Relaxed surfaces of ZrNb2C3 (P-3m1)

Miller indices refer to the conventional cell with roughly a = 3.2 Å, c = 7.9 Å. A slab's termination, or an adsorbate's site, needn't be the most stable one. Unless it was free, the lattice is the bulk crystal's, which may come from another functional.

A (01-12) slab with CNb2Zr beyond the crystal's formula (C28Nb20Zr10), relaxed in r2SCAN:
58
Lattice="6.4435 0 0 0 9.6546 0 0 0 24.192" pbc="T T F"
C 1.611 1.676 7.485
C 4.833 1.65 7.503
C 4.833 4.85 7.549
C 1.611 4.883 7.505
C 4.833 7.964 7.5
Zr 3.275 0.054 7.571
Zr 6.39 0.054 7.571
Nb 0.021 3.257 7.698
Nb 3.201 3.257 7.698
Nb 3.31 6.312 7.721
Nb 6.355 6.312 7.721
C 0.001 3.264 9.758
C 3.221 3.264 9.758
Nb 1.611 4.911 9.83
C 0.003 6.44 9.803
C 3.219 6.44 9.803
Nb 4.833 8.004 9.828
C 0.005 9.589 9.807
C 3.217 9.589 9.807
Zr 1.611 1.56 9.859
Zr 4.833 1.571 9.871
Nb 4.833 4.874 9.868
Nb 1.611 8.029 9.984
C 4.833 1.542 12.137
C 1.611 1.565 12.126
Zr 0.006 3.225 12.096
Zr 3.216 3.225 12.096
C 1.611 4.886 12.066
C 4.833 4.908 12.055
Nb 3.244 6.469 12.053
Nb 6.422 6.469 12.053
C 1.611 8.053 12.096
C 4.833 8.053 12.096
Nb 3.244 9.636 12.139
Nb 6.422 9.636 12.139
Nb 1.611 8.077 14.208
Nb 4.833 1.576 14.324
Zr 1.611 4.89 14.333
Zr 4.833 4.879 14.321
C 0.003 0.011 14.389
C 3.219 0.011 14.389
Nb 1.611 1.54 14.362
C 0.001 3.186 14.434
C 3.221 3.186 14.434
C 0.005 6.516 14.385
C 3.217 6.516 14.385
Nb 4.833 8.101 14.364
Nb 3.31 0.138 16.471
Nb 6.355 0.138 16.471
Nb 0.021 3.194 16.494
Nb 3.201 3.194 16.494
C 4.833 1.601 16.643
Zr 3.275 6.397 16.621
Zr 6.39 6.397 16.621
C 1.611 1.568 16.687
C 1.611 4.774 16.707
C 4.833 4.8 16.689
C 4.833 8.142 16.692

A (01-12) slab with Zr2 beyond the crystal's formula (C30Nb20Zr12), relaxed in r2SCAN:
62
Lattice="3.2217 0 0 0 19.3093 0 0 0 26.4689" pbc="T T F"
C 1.611 1.595 7.513
C 1.611 4.755 7.528
C 1.611 7.891 7.509
Zr 0 0.106 7.608
Zr 0 9.355 7.557
Nb 0 3.257 7.718
Nb 0 6.268 7.741
C 0 9.581 9.743
C 0 3.247 9.789
C 0 6.4 9.811
Zr 1.611 11.362 9.781
C 0 12.998 9.768
C 0 16.11 9.837
C 0 19.233 9.833
Zr 1.611 1.555 9.886
Nb 1.611 4.845 9.86
Nb 1.611 7.98 9.854
Nb 1.611 14.559 9.998
Nb 1.611 17.618 9.98
Nb 0 6.477 12.03
Nb 0 9.612 12.04
C 1.611 11.213 12.02
C 1.611 14.551 12.044
Zr 0 3.209 12.103
C 1.611 4.889 12.076
C 1.611 8.057 12.064
Zr 0 12.857 12.125
C 1.611 17.694 12.1
Nb 0 19.266 12.143
C 1.611 1.526 12.179
Nb 0 16.166 12.196
C 0 6.537 14.289
Nb 1.611 8.106 14.326
Nb 1.611 11.206 14.273
Zr 1.611 14.515 14.344
C 0 0.006 14.405
Nb 1.611 1.586 14.438
C 0 3.174 14.393
Zr 1.611 4.854 14.366
C 0 9.678 14.369
C 0 12.822 14.425
C 0 16.16 14.448
Nb 1.611 17.76 14.429
Nb 0 9.754 16.489
Nb 0 12.814 16.471
Nb 0 0.083 16.614
Nb 0 3.218 16.609
Zr 0 6.508 16.583
C 1.611 8.139 16.636
C 1.611 11.263 16.631
C 1.611 1.664 16.658
C 1.611 4.816 16.68
C 1.611 14.375 16.701
Zr 0 16.01 16.688
C 1.611 17.791 16.726
Nb 1.611 1.795 18.728
Nb 1.611 4.807 18.751
C 0 3.308 18.941
Zr 1.611 7.957 18.861
Zr 1.611 18.017 18.912
C 0 0.172 18.96
C 0 6.468 18.956
